Relaxed point defects in Lu2Mo3O12 (Pbcn)

Each is one defect in a periodic cell, named by the atoms that it adds and removes. Nearby atoms may have rearranged, and its site needn't be the most stable one. Unless it was free, the lattice is the bulk crystal's, which may come from another functional.

Fe in place of one Lu atom (FeLu15Mo24O96, atomic moments summing to 4.9 μB), relaxed in r2SCAN:
136
Lattice="0 9.877 9.9825 0 9.877 -9.9825 -13.7534 9.877 0" pbc="T T T"
O -6.061 13.51 -8.65
O -8.059 15.568 -8.312
O -9.21 18.326 -7.811
Mo -6.898 14.532 -7.484
Mo -13.583 19.538 -7.55
O -2.193 13.335 -7.194
O -1.035 10.617 -6.694
O -5.712 15.543 -6.661
O -12.675 18.576 -6.379
O -7.743 13.526 -6.313
Mo -8.848 18.653 -6.117
O -11.841 15.503 -5.949
O -7.273 17.974 -5.733
O -13.292 22.927 -5.744
Lu -1.588 12.294 -5.345
Lu -5.225 17.245 -5.337
O -10.508 13.065 -5.175
O -10.055 17.913 -5.066
O -3.604 11.625 -4.799
O -3.221 16.54 -4.816
Lu -12.1 17.262 -4.672
Lu -8.526 12.339 -4.629
O -0.446 6.755 -4.339
O -6.452 11.629 -4.291
O -4.961 9.184 -4.1
O -1.887 14.091 -4.101
O -4.956 19.052 -4.114
Mo -1.957 5.992 -3.85
Mo -4.906 10.922 -3.834
Mo -1.951 15.832 -3.821
O -0.8 11.08 -3.695
O -6.006 16.063 -3.67
O -8.06 14.062 -3.333
O -12.522 18.94 -3.31
O -11.564 15.997 -2.898
O -9.207 21.122 -2.882
O -9.218 11.308 -2.778
Mo -6.858 15.053 -2.508
Mo -13.716 19.96 -2.511
O -2.245 6.295 -2.14
O -4.641 11.222 -2.119
O -2.254 16.181 -2.119
O -1.122 9.054 -1.674
O -5.702 13.997 -1.704
O -12.807 11.194 -1.258
O -7.663 16.074 -1.326
O -12.895 20.993 -1.349
Mo -11.79 15.682 -1.174
Mo -8.872 20.772 -1.185
Mo -11.76 25.692 -1.206
Mo -8.995 11.026 -1.051
O -11.914 13.943 -0.851
O -8.825 19.027 -0.933
O -11.813 23.955 -0.927
O -8.915 9.289 -0.756
O -7.317 21.472 -0.754
O -13.311 26.401 -0.785
O -13.283 16.473 -0.693
O -7.449 11.735 -0.587
Lu -1.584 7.356 -0.326
Lu -5.296 12.327 -0.322
O -10.459 16.389 -0.256
Lu -1.582 17.303 -0.323
Lu -5.263 22.218 -0.338
O -10.127 21.475 -0.168
O -10.507 26.416 -0.203
O -10.323 11.74 -0.115
O -3.203 3.082 0.117
O -3.609 8.036 0.169
O -3.29 13.059 0.2
O -3.588 18.001 0.199
Lu -8.533 7.41 0.349
Fe -12.181 12.318 0.293
Lu -8.519 17.243 0.315
Lu -12.137 22.186 0.326
O -0.35 3.023 0.614
O -6.444 8.066 0.7
O -0.45 13.03 0.693
O -6.437 17.947 0.709
O -1.829 5.499 0.824
O -4.951 10.505 0.853
O -1.906 15.497 0.898
O -4.99 20.42 0.889
Mo -1.886 3.757 1.079
Mo -4.89 8.767 1.137
Mo -1.986 13.756 1.163
Mo -4.903 18.683 1.161
O -0.829 8.557 1.347
O -6.028 13.563 1.321
O -0.666 18.458 1.319
O -12.515 10.755 1.536
O -8.073 15.572 1.694
O -12.594 20.498 1.678
O -11.651 13.413 1.918
O -9.187 18.399 2.082
O -11.439 23.304 2.092
Mo -0.002 9.59 2.51
Mo -6.871 14.561 2.496
O -4.577 8.467 2.843
O -2.261 13.427 2.873
O -4.604 18.385 2.871
O -1.18 10.603 3.341
O -5.695 15.592 3.305
O -7.664 13.526 3.674
Mo -11.796 13.756 3.652
O -12.903 18.471 3.68
Mo -8.867 18.696 3.792
Mo -11.768 23.636 3.79
O -11.835 15.494 3.972
O -8.806 10.517 4.122
O -8.836 20.428 4.112
O -7.312 17.997 4.215
O -13.31 22.914 4.221
O -10.459 13.041 4.553
Lu -1.601 12.313 4.678
Lu -5.265 17.268 4.658
O -10.115 17.947 4.785
O -3.613 11.631 5.192
O -3.276 16.539 5.177
Lu -8.525 12.342 5.306
Lu -12.11 17.252 5.316
O -0.407 6.668 5.714
O -6.456 11.626 5.701
O -1.861 14.13 5.877
Mo -4.91 10.913 6.149
O -6.098 16.07 6.301
O -0.733 11.184 6.367
O -8.112 14.04 6.67
O -12.525 18.981 6.702
O -11.429 16.116 7.069
Mo -6.934 15.069 7.484
Mo -13.649 20.051 7.547
O -4.619 11.219 7.858
O -5.763 14.048 8.318
O -1.083 9.165 8.37
O -7.765 16.109 8.636
